Relaxed surfaces of HfTi7N8 (Fm-3m)

Miller indices refer to the conventional cell with roughly a = 8.6 Å. A slab's termination, or an adsorbate's site, needn't be the most stable one. Unless it was free, the lattice is the bulk crystal's, which may come from another functional.

A (100) slab with CO added as an adsorbate (CHf2N16OTi14), relaxed in RPBE with the first 16 atoms held:
34
Lattice="6.1092 0 0 0 6.1092 0 0 0 21.5152" pbc="T T F"
N 0 0 6.23
N 3.055 3.055 6.212
N 3.055 0 6.256
N 0 3.055 6.256
Ti 1.507 1.507 6.411
Ti 4.602 1.507 6.411
Ti 1.507 4.602 6.411
Ti 4.602 4.602 6.411
Ti 0 0 8.445
Ti 3.055 0 8.445
N 1.502 1.502 8.445
N 4.607 1.502 8.445
Ti 0 3.055 8.445
Hf 3.055 3.055 8.445
N 1.502 4.607 8.445
N 4.607 4.607 8.445
N 0 0 10.622
N 3.055 0 10.614
Ti 1.497 1.497 10.602
Ti 4.612 1.497 10.601
N 0 3.054 10.614
N 3.055 3.054 10.639
Ti 1.497 4.612 10.602
Ti 4.612 4.612 10.602
Ti 3.054 0 12.616
Ti 0.001 3.054 12.616
Ti 3.054 3.054 12.609
N 1.565 1.565 12.792
N 4.544 1.564 12.793
N 1.566 4.543 12.791
N 4.544 4.544 12.792
Hf 0.001 6.108 12.883
C 0.019 6.085 15.215
O 0.034 6.061 16.372

A (100) slab with CO added as an adsorbate (CHf2N16OTi14), relaxed in RPBE with the first 16 atoms held:
34
Lattice="6.1092 0 0 0 6.1092 0 0 0 21.5152" pbc="T T F"
N 0 0 6.23
N 3.055 3.055 6.212
N 3.055 0 6.256
N 0 3.055 6.256
Ti 1.507 1.507 6.411
Ti 4.602 1.507 6.411
Ti 1.507 4.602 6.411
Ti 4.602 4.602 6.411
Ti 0 0 8.445
Ti 3.055 0 8.445
N 1.502 1.502 8.445
N 4.607 1.502 8.445
Ti 0 3.055 8.445
Hf 3.055 3.055 8.445
N 1.502 4.607 8.445
N 4.607 4.607 8.445
N 3.054 0 10.614
Ti 1.495 1.564 10.608
Ti 4.613 1.563 10.609
N 0 3.055 10.59
N 3.055 3.055 10.649
Ti 1.495 4.546 10.608
Ti 4.613 4.546 10.609
N 0 0 10.658
Ti 3.054 0 12.595
Ti 3.052 3.055 12.631
Hf 0.001 0 12.761
N 1.582 1.526 12.789
N 4.526 1.525 12.79
Ti 0.003 3.054 12.771
N 1.581 4.583 12.789
N 4.527 4.584 12.79
C 6.1 3.052 14.917
O 6.088 3.049 16.078

A (100) slab with CO added as an adsorbate (CHf2N16OTi14), relaxed in RPBE with the first 16 atoms held:
34
Lattice="6.1092 0 0 0 6.1092 0 0 0 21.5152" pbc="T T F"
N 1.551 1.551 6.196
N 4.558 1.551 6.196
N 1.551 4.558 6.196
N 4.558 4.558 6.196
Hf 0 0 6.305
Ti 3.055 0 6.406
Ti 0 3.055 6.406
Ti 3.055 3.055 6.386
N 0 0 8.445
N 3.055 0 8.41
Ti 1.527 1.527 8.41
Ti 4.582 1.527 8.41
N 0 3.055 8.41
N 3.055 3.055 8.374
Ti 1.527 4.582 8.41
Ti 4.582 4.582 8.41
N 1.501 1.5 10.598
N 4.609 1.5 10.591
Ti 0.021 3.081 10.572
Hf 3.042 3.067 10.566
N 1.501 4.608 10.568
N 4.609 4.608 10.598
Ti 0.022 6.087 10.599
Ti 3.028 6.088 10.572
Ti 1.509 1.505 12.621
Ti 4.599 1.511 12.604
Ti 4.604 4.6 12.621
N 3.081 0.016 12.74
N 6.093 3.028 12.74
N 6.09 0.019 12.773
N 3.086 3.023 12.788
Ti 1.513 4.596 12.756
C 1.5 4.609 14.917
O 1.479 4.63 16.074
